Relaxed structures from a DFT study of Sn on W's site in free-standing monolayer 2H-WSe2

They can include metastable forms and reference structures, such as a clean host or a free molecule. Learned potentials proposed many of the starting structures, and made any amorphous part.

A slab (Se72SnW35, charge +2, net moment 2 μB), relaxed in r2SCAN+rVV10:
108
Lattice="19.7951 0 0 -9.8975 17.143 0 0 0 19" pbc="T T F"
Se 3.308 1.911 7.849
Se 6.614 1.908 7.833
Se 9.899 1.907 7.825
Se 13.194 1.907 7.833
Se 0 2.095 7.839
Se 1.672 4.847 7.801
Se 4.962 4.77 7.832
Se 8.254 4.762 7.832
Se 11.548 4.761 7.836
Se 14.843 4.762 7.834
Se -1.661 4.859 7.787
Se -3.306 7.634 7.836
Se 0.003 7.648 7.837
Se 3.311 7.636 7.829
Se 6.606 7.614 7.827
Se 9.9 7.613 7.832
Se 13.195 7.615 7.824
Se -4.938 10.461 7.83
Se -1.645 10.48 7.824
Se 1.646 10.478 7.827
Se 4.939 10.457 7.829
Se 8.247 10.46 7.831
Se 11.552 10.46 7.833
Se -6.541 13.279 7.804
Se -3.278 13.321 7.837
Se -0.002 13.326 7.824
Se 3.276 13.315 7.837
Se 6.536 13.271 7.801
Se 9.897 13.322 7.849
Se -8.107 16.109 7.835
Se 8.083 16.095 7.838
Se -4.874 16.167 7.804
Se -1.632 16.188 7.83
Se 1.632 16.188 7.835
Se 4.859 16.151 7.787
Se 16.525 1.888 7.862
W 9.895 0.01 9.5
W 11.544 2.849 9.5
W 4.969 2.868 9.5
W 8.262 2.857 9.5
W 14.845 2.857 9.5
W -1.69 3.047 9.5
W 1.717 3.012 9.5
W -3.296 5.725 9.5
W -0.001 5.737 9.5
W 3.31 5.74 9.5
W 6.606 5.718 9.5
W 9.899 5.713 9.5
W 13.202 5.721 9.5
W -1.652 8.592 9.5
W 1.66 8.586 9.5
W 4.959 8.565 9.5
W 8.248 8.563 9.5
W 11.554 8.559 9.5
W 14.835 8.567 9.5
W -6.58 11.411 9.5
W -3.288 11.414 9.5
W -0.001 11.428 9.5
W 3.291 11.412 9.5
W 6.581 11.405 9.5
W 9.898 11.405 9.5
W 8.147 14.15 9.5
W -8.154 14.167 9.5
W -4.93 14.275 9.5
W -1.632 14.283 9.5
W 1.63 14.277 9.5
W 4.929 14.275 9.5
Sn -9.894 17.14 9.501
W -6.448 17.121 9.5
W -3.276 17.135 9.5
W 3.291 17.135 9.5
W 6.414 17.082 9.5
Se 16.524 1.888 11.138
Se 3.308 1.911 11.151
Se 6.614 1.908 11.168
Se 9.9 1.907 11.176
Se 13.194 1.906 11.167
Se 0 2.095 11.161
Se 1.672 4.847 11.199
Se 4.962 4.77 11.169
Se 8.254 4.762 11.169
Se 11.548 4.761 11.164
Se 14.843 4.762 11.167
Se -1.661 4.859 11.213
Se -3.306 7.634 11.165
Se 0.003 7.648 11.163
Se 3.311 7.636 11.171
Se 6.606 7.614 11.173
Se 9.9 7.613 11.168
Se 13.195 7.615 11.176
Se -4.938 10.461 11.171
Se -1.645 10.481 11.176
Se 1.646 10.478 11.173
Se 4.939 10.457 11.171
Se 8.247 10.46 11.169
Se 11.552 10.46 11.168
Se -6.541 13.279 11.197
Se -3.278 13.321 11.163
Se -0.002 13.326 11.176
Se 3.276 13.316 11.162
Se 6.536 13.271 11.199
Se 9.896 13.322 11.151
Se -8.107 16.109 11.166
Se 8.083 16.094 11.162
Se -4.874 16.167 11.197
Se -1.632 16.188 11.171
Se 1.633 16.188 11.164
Se 4.859 16.151 11.213

A slab (Se72SnW35, charge +2), relaxed in r2SCAN+rVV10:
108
Lattice="19.7951 0 0 -9.8975 17.143 0 0 0 19" pbc="T T F"
Se 6.609 1.904 7.836
Se 9.897 1.906 7.825
Se 13.186 1.904 7.834
Se 0.001 2.084 7.849
Se 4.956 4.767 7.836
Se 8.25 4.76 7.836
Se 11.544 4.76 7.835
Se 14.839 4.767 7.835
Se -1.664 4.855 7.789
Se 1.665 4.855 7.79
Se -3.307 7.635 7.832
Se 0 7.646 7.84
Se 3.308 7.635 7.832
Se 6.602 7.613 7.825
Se 9.897 7.613 7.835
Se 13.193 7.614 7.824
Se -4.936 10.456 7.832
Se -1.642 10.477 7.823
Se 1.643 10.477 7.823
Se 4.936 10.456 7.832
Se 8.245 10.463 7.836
Se 11.55 10.463 7.836
Se -6.522 13.269 7.789
Se -3.273 13.315 7.84
Se 0 13.322 7.823
Se 3.273 13.314 7.839
Se 6.523 13.269 7.789
Se -8.089 16.096 7.849
Se 8.091 16.096 7.848
Se -4.857 16.152 7.79
Se -1.628 16.184 7.832
Se 1.629 16.184 7.832
Se 4.858 16.152 7.788
Se 3.293 1.897 7.862
Se 16.503 1.897 7.86
Se 9.898 13.339 7.861
W 9.898 0.009 9.5
W 4.96 2.86 9.501
W 8.258 2.852 9.501
W 11.538 2.851 9.5
W 14.836 2.86 9.499
W -1.702 3.041 9.5
W 1.702 3.041 9.501
W -3.297 5.734 9.5
W 0 5.731 9.5
W 3.298 5.735 9.501
W 6.602 5.721 9.502
W 9.898 5.711 9.501
W 13.194 5.721 9.5
W -1.658 8.591 9.5
W 1.658 8.591 9.501
W 4.96 8.562 9.501
W 8.241 8.561 9.501
W 11.555 8.561 9.501
W 14.835 8.562 9.5
W -6.578 11.414 9.501
W -3.283 11.406 9.501
W 0 11.425 9.5
W 3.284 11.407 9.5
W 6.578 11.415 9.5
W 9.898 11.415 9.5
W -8.112 14.143 9.5
W 8.113 14.144 9.499
W -4.931 14.272 9.501
W -1.626 14.278 9.501
W 1.626 14.278 9.5
W 4.931 14.272 9.5
Sn -9.897 17.141 9.5
W -6.41 17.092 9.501
W -3.279 17.127 9.501
W 3.28 17.127 9.5
W 6.411 17.092 9.499
Se 3.292 1.897 11.14
Se 16.503 1.897 11.138
Se 9.898 13.34 11.139
Se 8.091 16.097 11.15
Se 6.609 1.903 11.166
Se 9.898 1.906 11.176
Se 13.187 1.903 11.165
Se 0 2.084 11.152
Se 4.956 4.767 11.166
Se 8.251 4.76 11.167
Se 11.545 4.76 11.166
Se 14.84 4.766 11.165
Se -1.664 4.854 11.211
Se 1.664 4.855 11.212
Se -3.307 7.635 11.169
Se 0 7.646 11.161
Se 3.307 7.635 11.17
Se 6.602 7.614 11.177
Se 9.898 7.613 11.167
Se 13.193 7.613 11.177
Se -4.936 10.456 11.169
Se -1.642 10.477 11.178
Se 1.643 10.477 11.178
Se 4.936 10.457 11.169
Se 8.245 10.463 11.166
Se 11.55 10.463 11.166
Se -6.522 13.269 11.212
Se -3.273 13.315 11.161
Se 0.001 13.322 11.178
Se 3.274 13.315 11.161
Se 6.523 13.27 11.211
Se -8.09 16.096 11.151
Se -4.858 16.152 11.212
Se -1.628 16.184 11.169
Se 1.629 16.184 11.169
Se 4.859 16.152 11.21

A slab (Se72SnW35, net moment 2 μB), relaxed in r2SCAN+rVV10:
108
Lattice="19.7951 0 0 -9.8975 17.143 0 0 0 19" pbc="T T F"
Se 6.603 1.904 7.839
Se 9.897 1.904 7.834
Se 13.192 1.904 7.836
Se 0.001 2.085 7.844
Se 4.952 4.766 7.838
Se 8.249 4.758 7.841
Se 11.546 4.758 7.84
Se 14.844 4.766 7.836
Se -1.664 4.855 7.8
Se 1.665 4.855 7.801
Se -3.306 7.641 7.834
Se 3.307 7.64 7.835
Se 6.6 7.612 7.837
Se 9.898 7.608 7.837
Se 13.196 7.612 7.836
Se 0.001 7.653 7.838
Se -4.937 10.462 7.831
Se -1.645 10.482 7.833
Se 1.645 10.482 7.833
Se 4.938 10.461 7.83
Se 8.242 10.454 7.84
Se 11.555 10.454 7.84
Se -6.558 13.283 7.821
Se -3.282 13.317 7.841
Se 0 13.328 7.831
Se 3.282 13.317 7.839
Se 6.559 13.283 7.819
Se 9.899 13.289 7.831
Se -8.105 16.103 7.824
Se 8.107 16.102 7.823
Se -4.872 16.159 7.801
Se -1.634 16.185 7.837
Se 1.633 16.185 7.836
Se 4.873 16.158 7.799
Se 3.288 1.897 7.863
Se 16.508 1.897 7.86
W 9.898 0.003 9.504
W 4.957 2.862 9.503
W 8.253 2.851 9.505
W 11.543 2.851 9.503
W 14.839 2.862 9.499
W -1.688 3.023 9.496
W 1.689 3.023 9.498
W -3.302 5.744 9.501
W 3.303 5.744 9.503
W 6.597 5.713 9.505
W 9.898 5.709 9.505
W 13.199 5.713 9.503
W 0.001 5.751 9.501
W -1.654 8.589 9.503
W 1.655 8.589 9.504
W 4.953 8.572 9.504
W 8.247 8.554 9.505
W 11.549 8.554 9.504
W 14.843 8.572 9.504
W -6.572 11.404 9.503
W -3.292 11.414 9.504
W 0 11.431 9.504
W 3.293 11.414 9.503
W 6.572 11.404 9.502
W 9.898 11.402 9.502
W 8.211 14.159 9.497
W 11.585 14.159 9.499
W -4.927 14.275 9.502
W -1.636 14.278 9.504
W 1.637 14.278 9.502
W 4.928 14.275 9.499
W -6.45 17.091 9.499
W -3.281 17.131 9.503
W 3.282 17.131 9.5
W 6.451 17.091 9.495
Sn 9.898 17.075 9.493
Se 3.284 1.895 11.136
Se 16.511 1.895 11.134
Se 0 2.082 11.149
Se 6.602 1.904 11.168
Se 9.899 1.904 11.174
Se 13.195 1.903 11.166
Se 4.95 4.764 11.169
Se 8.249 4.757 11.169
Se 11.548 4.757 11.167
Se 14.846 4.764 11.167
Se -1.663 4.85 11.199
Se 1.664 4.851 11.2
Se -3.306 7.638 11.171
Se 3.307 7.639 11.172
Se 6.6 7.612 11.172
Se 9.898 7.609 11.172
Se 13.197 7.612 11.172
Se 0 7.651 11.167
Se -4.938 10.463 11.176
Se -1.645 10.481 11.175
Se 1.646 10.482 11.174
Se 4.939 10.463 11.175
Se 8.241 10.456 11.166
Se 11.554 10.456 11.166
Se -6.56 13.286 11.182
Se -3.283 13.318 11.166
Se 0.001 13.329 11.176
Se 3.285 13.319 11.164
Se 6.561 13.286 11.18
Se 9.897 13.292 11.167
Se -8.109 16.105 11.169
Se 8.109 16.105 11.168
Se -4.876 16.16 11.201
Se -1.634 16.186 11.17
Se 1.636 16.186 11.168
Se 4.877 16.16 11.198

A slab (Se72SnW35), relaxed in r2SCAN+rVV10:
108
Lattice="19.7951 0 0 -9.8975 17.143 0 0 0 19" pbc="T T F"
Se 3.323 1.911 7.838
Se 6.61 1.905 7.839
Se 9.898 1.907 7.829
Se 13.188 1.905 7.839
Se 16.48 1.906 7.845
Se -0.004 2.044 7.849
Se -1.667 4.83 7.813
Se 1.667 4.822 7.817
Se 4.957 4.774 7.834
Se 8.252 4.763 7.833
Se 11.545 4.762 7.834
Se 14.841 4.774 7.833
Se -3.299 7.635 7.828
Se 0.002 7.638 7.834
Se 3.301 7.633 7.827
Se 6.602 7.618 7.83
Se 9.899 7.62 7.836
Se 13.196 7.618 7.83
Se -4.929 10.457 7.832
Se -1.64 10.476 7.826
Se 1.643 10.475 7.826
Se 4.933 10.456 7.833
Se 8.247 10.475 7.838
Se 11.551 10.474 7.837
Se -6.51 13.264 7.784
Se -3.269 13.319 7.837
Se 0.001 13.326 7.826
Se 3.271 13.319 7.838
Se 6.512 13.266 7.782
Se -8.093 16.081 7.841
Se 8.095 16.086 7.847
Se -4.882 16.165 7.812
Se -1.631 16.186 7.828
Se 1.632 16.187 7.829
Se 4.879 16.161 7.806
Se 9.897 13.368 7.881
W 3.449 0.013 9.5
W 9.898 0.003 9.499
W 16.335 -0.001 9.5
W 4.96 2.869 9.499
W 8.258 2.858 9.499
W 11.539 2.857 9.499
W 14.839 2.869 9.499
W -1.704 2.972 9.499
W 1.715 2.956 9.499
W -3.303 5.746 9.499
W -0.001 5.741 9.499
W 3.305 5.746 9.499
W 6.606 5.719 9.499
W 9.899 5.715 9.499
W 13.192 5.719 9.499
W -4.946 8.564 9.499
W -1.65 8.584 9.499
W 1.654 8.583 9.499
W 4.949 8.563 9.499
W 8.244 8.57 9.499
W 11.553 8.57 9.499
W -6.568 11.416 9.499
W -3.28 11.412 9.499
W 0.002 11.427 9.499
W 3.283 11.411 9.499
W 6.571 11.418 9.5
W 9.899 11.425 9.5
W -8.076 14.159 9.501
W 8.077 14.155 9.501
W -4.925 14.258 9.499
W -1.628 14.284 9.499
W 1.63 14.284 9.499
W 4.929 14.261 9.5
Sn -9.882 17.14 9.501
W -3.271 17.124 9.499
W 3.275 17.124 9.499
Se 9.897 13.368 11.12
Se 3.323 1.912 11.161
Se 6.611 1.905 11.159
Se 9.898 1.907 11.168
Se 13.188 1.905 11.159
Se 16.48 1.906 11.154
Se -0.004 2.044 11.15
Se -1.667 4.83 11.185
Se 1.667 4.822 11.181
Se 4.957 4.775 11.164
Se 8.252 4.763 11.164
Se 11.545 4.762 11.164
Se 14.84 4.774 11.165
Se -3.299 7.635 11.17
Se 0.002 7.639 11.164
Se 3.301 7.633 11.17
Se 6.601 7.618 11.167
Se 9.899 7.619 11.162
Se 13.196 7.618 11.167
Se -4.929 10.457 11.166
Se -1.639 10.476 11.172
Se 1.643 10.475 11.172
Se 4.932 10.456 11.165
Se 8.247 10.474 11.161
Se 11.551 10.473 11.162
Se -6.509 13.264 11.216
Se -3.268 13.319 11.161
Se 0.001 13.326 11.171
Se 3.271 13.318 11.16
Se 6.511 13.266 11.218
Se -8.093 16.08 11.159
Se 8.095 16.085 11.154
Se -4.882 16.164 11.187
Se -1.63 16.186 11.17
Se 1.632 16.187 11.169
Se 4.879 16.161 11.193

A slab (Se72SnW35, charge +1, net moment 3 μB), relaxed in r2SCAN+rVV10:
108
Lattice="19.7951 0 0 -9.8975 17.143 0 0 0 19" pbc="T T F"
Se 6.61 1.912 7.834
Se 9.898 1.912 7.829
Se 13.186 1.912 7.833
Se 0 2.084 7.833
Se -1.666 4.847 7.802
Se 1.667 4.846 7.803
Se 4.957 4.773 7.834
Se 8.251 4.767 7.835
Se 11.544 4.767 7.834
Se 14.838 4.774 7.833
Se -3.306 7.64 7.831
Se 0 7.648 7.837
Se 3.307 7.639 7.832
Se 6.602 7.62 7.829
Se 9.898 7.619 7.835
Se 13.193 7.621 7.829
Se -4.938 10.465 7.832
Se -1.645 10.482 7.828
Se 1.645 10.482 7.828
Se 4.938 10.465 7.831
Se 8.245 10.468 7.834
Se 11.55 10.469 7.834
Se -6.537 13.282 7.803
Se -3.277 13.324 7.838
Se 0 13.332 7.828
Se 3.277 13.324 7.837
Se 6.537 13.282 7.802
Se -8.096 16.106 7.834
Se 8.096 16.106 7.832
Se -4.87 16.169 7.803
Se -1.631 16.192 7.831
Se 1.631 16.192 7.831
Se 4.87 16.168 7.802
Se 3.302 1.91 7.854
Se 16.494 1.91 7.854
Se 9.898 13.334 7.854
Sn 0 0.004 9.498
W 9.898 0.011 9.5
W 4.965 2.87 9.501
W 8.255 2.861 9.501
W 11.54 2.861 9.5
W 14.83 2.87 9.5
W -1.701 3.011 9.5
W 1.702 3.01 9.5
W -3.304 5.742 9.5
W 0 5.742 9.5
W 3.305 5.742 9.501
W 6.602 5.724 9.501
W 9.898 5.718 9.501
W 13.193 5.724 9.5
W -1.655 8.59 9.5
W 1.655 8.59 9.5
W 4.955 8.571 9.501
W 8.245 8.569 9.5
W 11.551 8.569 9.5
W 14.84 8.571 9.5
W -6.58 11.415 9.5
W -3.289 11.42 9.5
W 0 11.432 9.5
W 3.289 11.42 9.5
W 6.58 11.415 9.5
W 9.898 11.413 9.5
W -8.144 14.169 9.5
W 8.144 14.169 9.5
W -4.927 14.277 9.5
W -1.634 14.287 9.5
W 1.634 14.287 9.5
W 4.928 14.277 9.5
W -6.443 17.117 9.501
W -3.275 17.139 9.501
W 3.276 17.139 9.5
W 6.443 17.117 9.499
Se 3.301 1.91 11.147
Se 16.494 1.909 11.146
Se 9.897 13.335 11.146
Se 6.61 1.911 11.167
Se 9.898 1.912 11.171
Se 13.186 1.911 11.167
Se 0 2.082 11.166
Se -1.666 4.846 11.198
Se 1.666 4.846 11.198
Se 4.957 4.773 11.167
Se 8.251 4.767 11.167
Se 11.545 4.767 11.166
Se 14.838 4.773 11.167
Se -3.306 7.639 11.169
Se 0 7.648 11.163
Se 3.307 7.639 11.169
Se 6.602 7.621 11.172
Se 9.898 7.62 11.166
Se 13.194 7.62 11.172
Se -4.938 10.465 11.169
Se -1.645 10.482 11.173
Se 1.645 10.483 11.173
Se 4.938 10.465 11.169
Se 8.245 10.469 11.167
Se 11.55 10.469 11.167
Se -6.537 13.282 11.198
Se -3.277 13.324 11.163
Se 0 13.332 11.173
Se 3.277 13.324 11.163
Se 6.537 13.282 11.197
Se -8.097 16.107 11.166
Se 8.097 16.107 11.165
Se -4.87 16.168 11.198
Se -1.631 16.192 11.169
Se 1.632 16.192 11.169
Se 4.871 16.169 11.197

A slab (Se72SnW35, charge +1, net moment 1 μB), relaxed in r2SCAN+rVV10:
108
Lattice="19.7951 0 0 -9.8975 17.143 0 0 0 19" pbc="T T F"
Se 6.61 1.909 7.834
Se 9.897 1.91 7.829
Se 13.184 1.909 7.833
Se 0.001 2.079 7.834
Se -1.666 4.843 7.801
Se 1.666 4.844 7.802
Se 4.957 4.772 7.834
Se 8.25 4.765 7.834
Se 11.544 4.765 7.834
Se 14.837 4.771 7.833
Se -3.307 7.637 7.831
Se -0.001 7.645 7.837
Se 3.306 7.637 7.831
Se 6.601 7.618 7.829
Se 9.897 7.617 7.834
Se 13.192 7.618 7.829
Se -4.939 10.463 7.831
Se -1.646 10.48 7.827
Se 1.643 10.48 7.828
Se 4.936 10.462 7.831
Se 8.244 10.466 7.833
Se 11.549 10.466 7.834
Se -6.538 13.28 7.802
Se -3.278 13.322 7.838
Se -0.002 13.329 7.827
Se 3.275 13.321 7.837
Se 6.535 13.278 7.803
Se -8.098 16.107 7.835
Se 8.094 16.103 7.833
Se -4.871 16.166 7.802
Se -1.632 16.189 7.831
Se 1.63 16.189 7.831
Se 4.868 16.165 7.803
Se 3.303 1.908 7.854
Se 16.493 1.907 7.853
Se 9.897 13.331 7.854
W 9.896 0.008 9.5
Sn 19.791 0 9.498
W 4.965 2.868 9.5
W 8.255 2.859 9.5
W 11.539 2.858 9.5
W 14.829 2.867 9.5
W -1.704 3.008 9.5
W 1.704 3.009 9.5
W -3.305 5.739 9.5
W 0 5.739 9.5
W 3.304 5.74 9.5
W 6.602 5.722 9.5
W 9.897 5.715 9.5
W 13.192 5.722 9.5
W -1.656 8.587 9.5
W 1.654 8.587 9.5
W 4.954 8.569 9.5
W 8.244 8.567 9.5
W 11.55 8.566 9.5
W 14.839 8.569 9.5
W -6.581 11.414 9.5
W -3.29 11.417 9.5
W -0.002 11.429 9.5
W 3.287 11.417 9.5
W 6.578 11.412 9.5
W 9.896 11.411 9.5
W -8.145 14.165 9.5
W 8.143 14.166 9.5
W -4.929 14.275 9.5
W -1.635 14.284 9.5
W 1.632 14.284 9.5
W 4.925 14.273 9.5
W -6.441 17.116 9.5
W -3.275 17.136 9.5
W 3.273 17.136 9.5
W 6.441 17.114 9.499
Se 3.303 1.908 11.147
Se 16.493 1.907 11.146
Se 9.897 13.332 11.146
Se 6.61 1.909 11.167
Se 9.897 1.91 11.171
Se 13.185 1.909 11.166
Se 0.001 2.078 11.164
Se -1.667 4.843 11.198
Se 1.666 4.844 11.198
Se 4.957 4.772 11.167
Se 8.25 4.765 11.166
Se 11.544 4.764 11.166
Se 14.837 4.771 11.166
Se -3.307 7.636 11.169
Se -0.001 7.645 11.163
Se 3.305 7.637 11.169
Se 6.601 7.618 11.172
Se 9.897 7.617 11.166
Se 13.193 7.618 11.171
Se -4.939 10.462 11.169
Se -1.646 10.48 11.173
Se 1.643 10.48 11.172
Se 4.936 10.462 11.169
Se 8.244 10.466 11.167
Se 11.549 10.466 11.167
Se -6.538 13.281 11.199
Se -3.278 13.322 11.162
Se -0.001 13.329 11.172
Se 3.275 13.321 11.163
Se 6.535 13.279 11.197
Se -8.099 16.107 11.164
Se 8.095 16.104 11.164
Se -4.871 16.166 11.198
Se -1.632 16.189 11.169
Se 1.63 16.189 11.169
Se 4.869 16.165 11.196

A slab (Se72SnW35, charge +1, net moment 3 μB), relaxed in HSE06:
108
Lattice="19.7233 0 0 -9.8616 17.0809 0 0 0 19" pbc="T T F"
Se 6.587 1.9 7.837
Se 9.862 1.902 7.833
Se 13.137 1.901 7.836
Se 0 2.075 7.838
Se 8.221 4.746 7.838
Se 11.503 4.746 7.838
Se -1.661 4.827 7.805
Se 1.661 4.826 7.805
Se 4.94 4.754 7.837
Se 14.784 4.754 7.837
Se -3.294 7.61 7.834
Se 0 7.617 7.841
Se 3.295 7.609 7.835
Se 6.578 7.589 7.833
Se 9.862 7.588 7.838
Se 13.146 7.59 7.833
Se -4.919 10.424 7.835
Se -1.639 10.441 7.832
Se 1.639 10.441 7.832
Se 4.919 10.423 7.835
Se 8.215 10.426 7.837
Se 11.509 10.426 7.837
Se -6.512 13.23 7.806
Se 6.512 13.229 7.805
Se -3.265 13.272 7.841
Se 0 13.279 7.832
Se 3.265 13.272 7.84
Se -8.065 16.044 7.84
Se 8.064 16.042 7.837
Se -4.852 16.106 7.806
Se -1.625 16.129 7.835
Se 1.624 16.129 7.834
Se 4.851 16.105 7.804
Se 3.292 1.9 7.859
Se 16.432 1.9 7.859
Se 9.862 13.279 7.859
Sn -0.002 0.001 9.498
W 9.861 0.007 9.5
W 8.225 2.847 9.501
W 11.498 2.847 9.5
W 4.95 2.857 9.5
W 14.774 2.858 9.499
W -1.695 2.999 9.499
W 1.696 2.998 9.5
W -3.292 5.72 9.5
W 0 5.718 9.5
W 3.292 5.719 9.5
W 6.578 5.699 9.501
W 9.862 5.693 9.501
W 13.146 5.7 9.5
W 4.937 8.537 9.5
W 8.215 8.534 9.501
W 11.509 8.534 9.501
W 14.787 8.537 9.5
W -1.649 8.555 9.5
W 1.649 8.555 9.5
W -6.555 11.371 9.501
W -3.277 11.375 9.5
W 0 11.387 9.5
W 3.277 11.375 9.5
W 6.555 11.369 9.5
W 9.862 11.365 9.5
W -8.113 14.113 9.501
W 8.112 14.112 9.499
W -4.91 14.222 9.501
W -1.628 14.231 9.5
W 1.628 14.231 9.5
W 4.909 14.221 9.5
W 6.417 17.049 9.498
W -6.417 17.05 9.501
W -3.262 17.072 9.501
W 3.262 17.072 9.5
Se 3.292 1.9 11.141
Se 16.433 1.9 11.139
Se 9.861 13.28 11.141
Se 6.587 1.9 11.164
Se 9.862 1.902 11.168
Se 13.137 1.9 11.163
Se 0 2.074 11.16
Se 8.221 4.746 11.163
Se 11.503 4.746 11.162
Se -1.661 4.827 11.194
Se 1.661 4.826 11.195
Se 4.939 4.754 11.164
Se 14.785 4.754 11.163
Se -3.294 7.609 11.166
Se 0 7.617 11.16
Se 3.295 7.609 11.166
Se 6.578 7.589 11.168
Se 9.862 7.588 11.163
Se 13.146 7.589 11.168
Se -4.919 10.424 11.166
Se -1.639 10.441 11.169
Se 1.639 10.441 11.169
Se 4.919 10.423 11.166
Se 8.214 10.426 11.164
Se 11.509 10.427 11.164
Se -6.513 13.23 11.196
Se 6.512 13.229 11.194
Se -3.265 13.272 11.16
Se 0 13.279 11.169
Se 3.265 13.272 11.16
Se -8.067 16.045 11.16
Se 8.065 16.043 11.16
Se -4.852 16.106 11.195
Se -1.625 16.129 11.166
Se 1.625 16.129 11.166
Se 4.852 16.106 11.194

A slab (Se72SnW35, charge +1, net moment 1 μB), relaxed in HSE06:
108
Lattice="19.7233 0 0 -9.8616 17.0809 0 0 0 19" pbc="T T F"
Se 6.587 1.9 7.837
Se 9.861 1.901 7.833
Se 13.136 1.9 7.836
Se 0.001 2.073 7.839
Se 8.221 4.746 7.838
Se 11.502 4.746 7.838
Se -1.661 4.826 7.804
Se 1.661 4.826 7.805
Se 4.94 4.754 7.837
Se 14.784 4.754 7.837
Se -3.295 7.609 7.834
Se 0 7.616 7.841
Se 3.294 7.609 7.834
Se 6.578 7.589 7.833
Se 9.862 7.588 7.838
Se 13.145 7.59 7.833
Se -4.92 10.424 7.835
Se -1.64 10.441 7.831
Se 1.638 10.44 7.831
Se 4.918 10.422 7.835
Se 8.214 10.425 7.837
Se 11.509 10.426 7.838
Se -6.513 13.231 7.805
Se 6.511 13.228 7.806
Se -3.266 13.272 7.841
Se -0.001 13.279 7.831
Se 3.263 13.271 7.84
Se -8.067 16.046 7.841
Se 8.062 16.041 7.838
Se -4.852 16.106 7.806
Se -1.625 16.128 7.834
Se 1.623 16.128 7.834
Se 4.849 16.104 7.805
Se 3.294 1.901 7.859
Se 16.431 1.9 7.858
Se 9.862 13.279 7.859
W 9.861 0.006 9.5
Sn 19.718 -0.001 9.498
W 8.226 2.847 9.5
W 11.498 2.846 9.5
W 4.95 2.857 9.5
W 14.773 2.857 9.499
W -1.697 2.999 9.499
W 1.699 2.999 9.5
W -3.292 5.719 9.499
W 0 5.717 9.499
W 3.292 5.72 9.5
W 6.578 5.7 9.5
W 9.861 5.693 9.5
W 13.145 5.7 9.5
W 4.936 8.536 9.5
W 8.214 8.534 9.501
W 11.509 8.534 9.501
W 14.786 8.537 9.5
W -1.65 8.555 9.5
W 1.649 8.555 9.5
W -6.555 11.371 9.501
W -3.278 11.375 9.5
W -0.001 11.386 9.5
W 3.276 11.374 9.5
W 6.553 11.368 9.5
W 9.861 11.365 9.501
W -8.114 14.112 9.501
W 8.112 14.111 9.5
W -4.911 14.222 9.5
W -1.629 14.231 9.5
W 1.627 14.23 9.5
W 4.907 14.22 9.5
W 6.416 17.049 9.499
W -6.415 17.053 9.501
W -3.262 17.071 9.5
W 3.26 17.072 9.5
Se 3.293 1.901 11.142
Se 16.432 1.9 11.139
Se 9.861 13.279 11.141
Se 6.587 1.9 11.163
Se 9.862 1.901 11.168
Se 13.136 1.9 11.163
Se 0.001 2.072 11.159
Se 8.221 4.746 11.163
Se 11.503 4.746 11.162
Se -1.66 4.825 11.194
Se 1.66 4.825 11.194
Se 4.939 4.754 11.163
Se 14.784 4.753 11.162
Se -3.295 7.609 11.166
Se 0 7.616 11.159
Se 3.294 7.608 11.166
Se 6.578 7.589 11.168
Se 9.862 7.588 11.163
Se 13.145 7.589 11.168
Se -4.92 10.423 11.166
Se -1.64 10.44 11.169
Se 1.638 10.44 11.169
Se 4.918 10.422 11.166
Se 8.213 10.426 11.164
Se 11.508 10.426 11.163
Se -6.513 13.231 11.196
Se 6.511 13.228 11.194
Se -3.266 13.272 11.16
Se -0.001 13.279 11.169
Se 3.264 13.271 11.16
Se -8.069 16.047 11.158
Se 8.063 16.042 11.159
Se -4.852 16.105 11.195
Se -1.625 16.128 11.166
Se 1.624 16.128 11.166
Se 4.85 16.105 11.193
